Relaxed structures from a DFT study of randomly placed Ni vacancies in Ni2Si (Pnma); 6.2 per 100 lattice sites, or 9% of the Ni sites

They can include metastable forms, forms that only their symmetry keeps from distorting, and reference structures, such as a clean host or a free molecule. Many lattices were held, and may come from another functional. Learned potentials proposed many of the starting structures, and made any amorphous part.

A periodic cell (116 Ni and 64 Si atoms), relaxed in PBEsol with the lattice free:
180
Lattice="-9.7475 -3.6852 -6.9518 -9.6949 3.678 6.8821 -0.021 11.0436 -6.9164" pbc="T T T"
Ni -9.57 6.456 -12.418
Si -8.375 8.304 -11.184
Si -13.128 8.452 -11.126
Ni -10.584 4.592 -10.805
Ni -10.649 8.269 -10.807
Ni -8.896 6.436 -9.973
Ni -8.944 2.737 -9.914
Si -6.326 6.467 -9.614
Si -11.153 6.431 -9.508
Ni -12.354 8.334 -8.957
Ni -12.363 4.6 -8.947
Ni -7.508 4.594 -8.946
Ni -7.529 8.332 -8.948
Ni -9.991 0.903 -8.377
Ni -9.908 4.618 -8.419
Ni -14.777 8.253 -8.412
Ni -9.926 8.256 -8.392
Ni -5.11 8.278 -8.363
Si -13.581 10.129 -7.871
Si -13.408 6.418 -7.696
Si -8.735 6.431 -7.682
Si -3.89 6.448 -7.659
Si -8.702 10.133 -7.744
Si -3.929 10.142 -7.693
Si -8.725 -0.827 -7.64
Si -8.712 2.655 -7.602
Ni -11.276 2.815 -7.403
Ni -6.45 2.806 -7.376
Ni -16.169 10.12 -7.436
Ni -11.314 10.103 -7.399
Ni -6.464 6.447 -7.322
Ni -6.451 10.084 -7.297
Ni -1.65 10.131 -7.335
Ni -17.887 8.286 -6.566
Ni -13.022 8.317 -6.56
Ni -13.057 4.544 -6.515
Ni -8.176 4.597 -6.469
Ni -8.147 8.252 -6.456
Ni -3.321 8.3 -6.457
Si -10.782 4.769 -6.342
Si -10.757 8.171 -6.263
Si -10.953 0.925 -6.216
Si -6.14 0.932 -6.218
Si -15.655 4.607 -6.199
Si -15.639 8.273 -6.194
Si -10.794 -2.77 -6.15
Si -5.856 4.602 -6.125
Si -1.055 8.285 -6.098
Si -5.862 8.245 -5.999
Ni -9.629 -0.895 -5.511
Ni -14.473 2.719 -5.542
Ni -4.672 2.693 -5.532
Ni -9.602 2.764 -5.501
Ni -14.442 6.439 -5.549
Ni -14.397 10.135 -5.524
Ni -9.532 10.106 -5.516
Ni -4.602 6.43 -5.378
Ni -4.679 10.089 -5.401
Ni -9.488 6.431 -5.337
Ni -11.97 6.451 -5.104
Ni -7.136 -0.868 -4.96
Ni -12.064 2.651 -5.021
Ni -16.829 10.128 -4.97
Ni -11.974 10.144 -4.961
Ni -7.138 2.802 -4.923
Ni -7.072 6.41 -4.906
Ni -7.119 10.012 -4.89
Ni -2.257 10.112 -4.872
Si -8.386 0.962 -4.458
Si -13.123 0.73 -4.291
Si -17.945 4.685 -4.287
Si -17.978 8.203 -4.29
Si -13.199 8.282 -4.302
Si -8.286 11.92 -4.286
Si -13.201 11.98 -4.298
Si -13.136 4.582 -4.242
Si -3.364 4.658 -4.23
Si -3.529 8.236 -4.168
Ni -10.69 4.572 -4.072
Si -8.377 4.707 -4.094
Si -8.339 8.126 -4.103
Ni -15.423 0.924 -4.003
Ni -10.634 0.929 -3.963
Ni -5.72 0.943 -3.967
Ni -10.616 8.278 -3.966
Ni -15.437 4.618 -3.923
Ni -15.47 8.278 -3.934
Ni -5.683 11.874 -3.892
Ni -15.457 12.018 -3.925
Ni -10.56 11.954 -3.926
Ni -5.692 4.599 -3.844
Ni -4.083 -0.894 -3.067
Ni -8.857 -0.843 -3.114
Ni -13.738 2.703 -3.147
Ni -8.87 2.749 -3.079
Ni -13.769 6.431 -3.126
Ni -13.743 10.13 -3.066
Ni -8.892 10.089 -3.062
Ni -4.048 2.792 -3.03
Ni -3.933 10.174 -3
Ni -3.999 6.383 -2.944
Si -15.778 -0.955 -2.786
Si -11.125 -0.904 -2.76
Si -16.006 2.757 -2.762
Si -11.228 2.822 -2.767
Si -16.059 6.429 -2.773
Si -11.132 6.376 -2.816
Si -6.276 6.54 -2.777
Si -6.192 9.989 -2.763
Si -6.397 -0.8 -2.677
Si -6.378 2.696 -2.68
Si -1.423 2.763 -2.693
Si -1.516 6.424 -2.747
Si -11.163 10.114 -2.712
Ni -17.193 0.859 -2.131
Ni -12.347 0.895 -2.097
Ni -12.341 8.229 -2.079
Ni -7.456 11.946 -2.056
Ni -2.65 0.926 -2.022
Ni -7.488 8.294 -1.992
Ni -12.373 11.985 -2.048
Ni -17.239 4.607 -1.95
Ni -7.509 4.595 -1.927
Ni -2.664 4.567 -1.856
Ni -9.993 4.602 -1.691
Ni -14.769 0.902 -1.559
Ni -9.865 0.938 -1.527
Ni -5.131 0.929 -1.521
Ni -14.747 4.578 -1.493
Ni -14.764 8.299 -1.505
Ni -9.908 8.25 -1.547
Ni -5.054 8.29 -1.53
Ni -9.931 11.959 -1.479
Ni -5.103 4.608 -1.405
Si -13.492 2.769 -0.894
Si -13.518 6.411 -0.874
Si -8.699 2.87 -0.78
Si -8.744 6.327 -0.848
Si -8.745 10.111 -0.772
Si -8.698 13.818 -0.827
Si -3.896 2.845 -0.666
Si -3.803 6.322 -0.66
Ni -16.172 2.726 -0.514
Ni -11.244 2.74 -0.484
Ni -11.232 6.442 -0.513
Ni -6.488 6.471 -0.493
Ni -6.418 2.746 -0.406
Ni -1.63 2.728 -0.4
Ni -11.334 10.128 -0.402
Ni -6.491 10.119 -0.438
Ni -17.845 0.945 0.343
Ni -12.979 0.914 0.336
Ni -8.084 0.946 0.324
Ni -12.857 4.598 0.31
Ni -3.318 0.942 0.435
Ni -8.193 8.231 0.382
Ni -12.965 8.252 0.369
Si -10.602 4.594 0.637
Si -15.565 0.925 0.713
Si -10.693 0.892 0.709
Si -6.093 4.61 0.737
Si -10.688 8.287 0.736
Si -5.823 0.908 0.766
Ni -14.37 2.83 1.316
Ni -9.472 2.753 1.403
Ni -9.484 6.4 1.425
Ni -9.491 10.127 1.49
Ni -4.574 2.757 1.624
Ni -11.935 2.748 1.947
Ni -11.927 6.47 1.939
Ni -7.053 2.732 2.009
Ni -7.097 6.475 1.975
Si -8.271 4.6 2.541
Si -13.138 4.622 2.609
Ni -10.534 4.607 2.952
Ni -10.544 8.285 3.003
Ni -8.861 2.747 3.823
Ni -8.823 6.46 3.869
Si -11.117 2.771 4.184
Ni -9.884 4.618 5.42

A periodic cell (116 Ni and 64 Si atoms), relaxed in PBEsol with the lattice free:
180
Lattice="4.8466 -11.0429 -0.0129 9.7173 7.3727 -0.0411 -0.0535 -0.0072 13.8756" pbc="T T T"
Ni 11.312 -2.756 0.307
Ni 1.625 -2.762 0.41
Ni 6.484 -2.727 0.418
Ni 1.666 0.949 0.405
Ni 11.285 0.911 0.361
Ni 6.418 4.555 0.352
Ni 6.464 0.896 0.483
Si 8.682 -6.365 0.729
Si 13.562 -2.755 0.695
Si 3.953 0.915 0.75
Si 8.677 4.582 0.744
Si 3.85 -6.427 0.763
Si 3.905 -2.725 0.761
Si 8.87 -2.727 0.782
Si 8.812 0.809 0.762
Ni 5.065 -8.277 1.44
Ni 5.078 -4.596 1.441
Ni 9.909 2.745 1.398
Ni 5.051 2.793 1.422
Ni 9.938 6.442 1.381
Ni 5.142 -0.916 1.593
Ni 7.545 -4.589 1.931
Ni 12.28 -4.589 1.913
Ni 7.628 -0.916 1.935
Ni 7.492 -8.267 1.981
Ni 2.618 -4.615 2.012
Ni 2.673 -0.909 2.007
Ni 12.284 -0.917 1.956
Ni 7.474 2.714 1.998
Si 11.001 -2.737 2.538
Si 6.33 -6.42 2.57
Si 11.065 0.92 2.617
Si 6.26 4.593 2.629
Si 1.413 -2.749 2.681
Si 1.433 0.92 2.689
Si 6.329 -2.657 2.765
Si 6.342 0.751 2.862
Ni 8.862 -6.469 3.034
Ni 4.06 -6.443 3.006
Ni 4.039 -2.775 3.029
Ni 13.716 -2.765 2.965
Ni 8.834 4.605 3.012
Ni 8.802 -2.734 3.071
Ni 4.065 0.949 3.059
Ni 8.813 0.917 3.083
Ni 5.74 -4.594 3.846
Ni 10.508 -4.585 3.763
Ni 10.419 -0.91 3.803
Ni 10.506 2.786 3.845
Ni 5.713 -8.264 3.862
Ni 0.795 -0.918 3.882
Ni 5.731 2.702 3.864
Si 3.453 -4.604 4.234
Si 8.277 -4.632 4.238
Si 13.07 -4.599 4.175
Si 3.61 -0.907 4.212
Si 13.154 -0.915 4.162
Si 8.214 2.774 4.239
Si 8.349 -8.28 4.3
Si 8.16 -0.884 4.368
Ni 11.876 -2.729 4.801
Ni 11.902 0.921 4.824
Ni 7.093 -6.454 4.933
Ni 2.236 -2.734 4.906
Ni 2.282 0.909 4.91
Ni 6.953 4.617 4.924
Ni 7.072 -2.763 4.98
Ni 6.985 0.908 5.212
Ni 9.474 -2.775 5.433
Ni 4.619 -10.142 5.476
Ni 4.629 -6.445 5.467
Ni 4.68 -2.688 5.451
Ni 9.46 0.947 5.491
Ni 9.476 4.647 5.46
Si 5.894 -8.292 6.13
Si 10.542 -4.715 6.076
Si 5.843 -4.595 6.143
Si 1.069 -0.916 6.134
Si 10.676 -0.911 6.074
Si 10.69 2.782 6.113
Si 5.704 2.691 6.157
Si 5.91 -0.79 6.255
Ni 12.839 -4.611 6.447
Ni 12.935 -0.922 6.434
Ni 8.17 -8.251 6.545
Ni 3.245 -4.591 6.497
Ni 8.124 -4.635 6.525
Ni 3.372 -0.857 6.474
Ni 8.016 2.822 6.48
Ni 11.212 -2.779 7.26
Ni 11.311 0.921 7.283
Ni 6.416 -6.437 7.373
Ni 1.568 -2.768 7.363
Ni 6.322 -2.746 7.376
Ni 1.604 0.911 7.364
Ni 6.354 4.578 7.372
Si 8.303 0.838 7.51
Si 13.482 -2.773 7.637
Si 8.613 -2.673 7.584
Si 3.832 -6.459 7.697
Si 3.842 -2.739 7.687
Si 3.866 0.927 7.714
Si 8.638 4.612 7.703
Si 8.64 -6.422 7.889
Ni 9.841 -0.847 8.252
Ni 9.815 2.69 8.299
Ni 9.889 6.444 8.312
Ni 5.024 -8.312 8.361
Ni 4.993 -4.619 8.402
Ni 9.844 -4.589 8.369
Ni 5.015 2.759 8.387
Ni 5.045 -0.887 8.498
Ni 7.468 -0.942 8.724
Ni 2.548 -4.639 8.938
Ni 7.409 -4.557 8.944
Ni 12.286 -4.606 8.934
Ni 12.291 -0.93 8.905
Ni 7.404 2.782 8.92
Ni 7.439 -8.238 8.959
Ni 2.619 -0.925 8.952
Si 11.006 0.911 9.541
Si 10.887 -6.427 9.625
Si 1.366 -2.764 9.628
Si 11.088 -2.749 9.55
Si 6.258 0.833 9.577
Si 1.434 0.924 9.649
Si 6.26 -6.422 9.667
Si 6.208 -2.634 9.702
Ni 8.821 -2.767 9.936
Ni 13.725 -2.753 9.896
Ni 8.709 0.899 9.872
Ni 3.981 -6.476 9.976
Ni 3.952 -2.808 9.962
Ni 4.016 0.972 10.008
Ni 8.836 4.615 9.968
Ni 10.544 -4.537 10.812
Ni 0.769 -0.905 10.83
Ni 10.49 -0.937 10.753
Ni 5.679 2.714 10.789
Ni 10.455 2.751 10.767
Ni 5.66 -8.273 10.857
Ni 5.673 -4.587 10.85
Si 8.257 -8.163 11.111
Si 8.278 -4.711 11.077
Si 13.042 -4.521 11.147
Si 13.045 -0.993 11.145
Si 3.582 -0.915 11.137
Si 8.204 -0.935 11.101
Si 3.384 -4.624 11.174
Si 8.189 2.735 11.153
Ni 7.065 -2.786 11.831
Ni 2.193 -2.738 11.834
Ni 2.278 0.918 11.848
Ni 11.876 0.908 11.775
Ni 7.028 4.611 11.801
Ni 6.929 0.844 11.867
Ni 6.986 -6.425 12.007
Ni 9.434 -6.462 12.287
Ni 4.585 -10.098 12.385
Ni 4.586 -6.421 12.427
Ni 4.653 -2.745 12.389
Ni 9.518 -2.741 12.381
Ni 9.434 0.893 12.353
Ni 9.464 4.592 12.403
Si 5.745 -0.859 13.03
Si 10.674 -0.919 13.036
Si 5.756 2.646 13.046
Si 10.674 2.752 13.037
Si 10.631 -4.629 13.096
Si 1.001 -0.903 13.084
Si 5.855 -8.194 13.171
Si 5.872 -4.661 13.182
Ni 8.139 -8.287 13.421
Ni 3.225 -4.582 13.448
Ni 12.915 -4.623 13.389
Ni 8.155 -4.546 13.398
Ni 8.032 -0.952 13.371
Ni 3.317 -0.886 13.403
Ni 12.932 -0.895 13.406
Ni 8.058 2.693 13.436

A periodic cell (116 Ni and 64 Si atoms), relaxed in PBEsol with the lattice free:
180
Lattice="-9.7076 -7.3481 0.0164 -9.7335 7.3825 0.0129 0.0209 0.0032 -13.8438" pbc="T T T"
Ni -8.052 4.604 -13.466
Ni -12.98 -2.715 -13.408
Ni -8.037 -2.733 -13.439
Ni -3.243 0.893 -13.43
Ni -17.795 0.964 -13.429
Ni -13.013 0.966 -13.414
Ni -8.09 0.951 -13.428
Si -10.66 -6.425 -13.052
Si -5.813 0.926 -13.091
Si -10.907 4.616 -13.071
Si -15.532 -2.728 -13.027
Si -10.696 -2.728 -13.05
Si -5.791 -2.734 -13.035
Si -15.54 0.942 -12.999
Si -10.716 0.934 -13.035
Ni -9.446 -4.566 -12.423
Ni -9.453 -0.903 -12.387
Ni -4.606 -0.927 -12.373
Ni -9.499 2.823 -12.439
Ni -4.609 2.755 -12.369
Ni -9.445 6.429 -12.398
Ni -14.338 -0.895 -12.292
Ni -14.317 2.842 -12.322
Ni -11.886 -4.552 -11.797
Ni -7.017 -4.624 -11.783
Ni -11.868 -0.897 -11.76
Ni -7.035 -0.879 -11.804
Ni -2.19 -0.92 -11.832
Ni -11.89 2.755 -11.779
Ni -7.055 2.794 -11.822
Si -17.9 0.86 -11.171
Si -13.113 4.616 -11.189
Si -8.234 4.698 -11.207
Si -8.232 -2.75 -11.148
Si -13.096 -2.715 -11.092
Si -13.057 0.913 -11.104
Si -3.377 0.946 -11.124
Si -8.212 0.953 -11.109
Ni -10.487 -6.419 -10.783
Ni -15.369 -2.753 -10.752
Ni -10.505 -2.709 -10.751
Ni -5.654 -2.709 -10.753
Ni -10.479 0.926 -10.756
Ni -5.653 0.939 -10.802
Ni -10.56 4.612 -10.8
Ni -15.315 0.93 -10.73
Ni -8.825 -4.623 -9.976
Ni -8.87 2.819 -10
Ni -8.889 6.462 -9.954
Ni -8.786 -0.895 -9.908
Ni -4 -0.923 -9.922
Ni -13.572 2.739 -9.878
Ni -3.95 2.814 -9.873
Ni -13.547 -0.892 -9.783
Si -11.11 -4.557 -9.583
Si -6.142 -4.598 -9.568
Si -15.899 -0.899 -9.58
Si -1.434 -0.924 -9.604
Si -6.31 2.717 -9.57
Si -6.312 -0.818 -9.472
Si -11.127 2.702 -9.453
Si -11.111 -0.845 -9.421
Ni -7.462 4.632 -8.969
Ni -7.423 -2.731 -8.891
Ni -17.151 0.927 -8.933
Ni -2.626 0.932 -8.887
Ni -12.315 4.562 -8.843
Ni -12.284 -2.667 -8.576
Ni -9.849 -2.737 -8.374
Ni -9.854 0.917 -8.413
Ni -5.112 0.958 -8.395
Ni -9.909 4.656 -8.367
Ni -9.894 -6.48 -8.336
Ni -5.01 -2.796 -8.34
Ni -14.736 -2.71 -8.299
Ni -14.651 0.937 -8.301
Si -8.705 2.802 -7.751
Si -8.697 -4.626 -7.709
Si -8.475 -0.898 -7.663
Si -8.647 6.46 -7.692
Si -3.982 -0.882 -7.634
Si -13.381 2.788 -7.596
Si -3.854 2.868 -7.524
Si -13.415 -1.008 -7.403
Ni -11.292 -4.625 -7.338
Ni -6.441 -4.574 -7.325
Ni -16.102 -0.88 -7.29
Ni -1.68 -0.936 -7.342
Ni -6.447 2.759 -7.309
Ni -8.182 -2.792 -6.491
Ni -17.829 0.952 -6.459
Ni -8.166 0.992 -6.536
Ni -8.117 4.608 -6.507
Si -10.813 0.949 -6.369
Ni -3.378 0.919 -6.439
Ni -13.09 0.958 -6.387
Ni -13.088 4.707 -6.423
Si -10.903 -2.639 -6.348
Si -10.83 4.51 -6.266
Si -5.955 -2.594 -6.214
Si -5.972 0.788 -6.186
Si -10.783 -6.456 -6.122
Si -15.549 -2.737 -6.118
Si -15.563 0.976 -6.117
Ni -9.591 -4.586 -5.477
Ni -9.486 -0.885 -5.519
Ni -9.575 2.777 -5.518
Ni -9.572 6.417 -5.505
Ni -4.775 2.673 -5.391
Ni -14.447 2.885 -5.426
Ni -11.956 -0.92 -5.281
Ni -4.778 -0.863 -5.307
Ni -14.397 -0.898 -5.235
Ni -11.992 2.77 -5.051
Ni -12.042 -4.571 -4.942
Ni -7.132 -4.544 -4.906
Ni -2.289 -0.882 -4.89
Ni -7.168 2.712 -4.917
Ni -16.826 -0.89 -4.842
Si -8.286 -2.644 -4.262
Si -8.343 0.853 -4.285
Si -13.146 -2.624 -4.245
Si -18.057 0.961 -4.203
Si -8.343 4.6 -4.247
Si -13.173 0.805 -4.109
Si -3.656 0.925 -4.146
Si -13.158 4.598 -4.149
Ni -10.658 -2.687 -4.01
Ni -10.668 0.926 -3.982
Ni -10.577 -6.427 -3.869
Ni -15.426 -2.8 -3.884
Ni -5.732 -2.712 -3.89
Ni -15.444 1.017 -3.862
Ni -10.641 4.599 -3.929
Ni -8.899 -4.534 -3.068
Ni -8.954 2.74 -3.081
Ni -8.974 -0.899 -3.038
Ni -13.714 2.755 -2.996
Ni -3.986 2.844 -3.04
Ni -8.961 6.435 -3.046
Ni -3.977 -0.971 -2.949
Si -11.229 -0.894 -2.751
Si -6.256 -0.813 -2.828
Si -6.242 2.637 -2.793
Si -11.159 -4.539 -2.719
Si -6.267 -4.539 -2.655
Si -1.482 -0.953 -2.688
Si -15.778 -0.895 -2.697
Si -11.215 2.778 -2.703
Ni -7.459 -2.681 -2.055
Ni -7.511 0.895 -2.098
Ni -7.482 4.597 -2.065
Ni -12.373 -2.684 -2.006
Ni -17.199 0.922 -2.024
Ni -12.368 0.902 -1.989
Ni -2.626 0.958 -2.024
Ni -12.452 4.586 -1.784
Ni -5.066 0.899 -1.582
Ni -9.899 -6.405 -1.452
Ni -14.781 -2.72 -1.451
Ni -9.94 -2.739 -1.478
Ni -9.943 0.922 -1.473
Ni -14.784 0.983 -1.437
Ni -9.954 4.606 -1.443
Si -8.647 -4.559 -0.817
Si -13.609 -0.878 -0.831
Si -8.673 -0.904 -0.78
Si -8.708 2.764 -0.818
Si -3.876 2.75 -0.769
Si -8.696 6.45 -0.791
Si -3.899 -1.084 -0.684
Si -13.654 2.94 -0.671
Ni -6.359 -0.935 -0.453
Ni -6.425 2.747 -0.464
Ni -11.308 -4.582 -0.414
Ni -6.373 -4.551 -0.383
Ni -16.14 -0.885 -0.392
Ni -11.34 -0.898 -0.425
Ni -1.594 -0.901 -0.429
Ni -11.348 2.746 -0.416
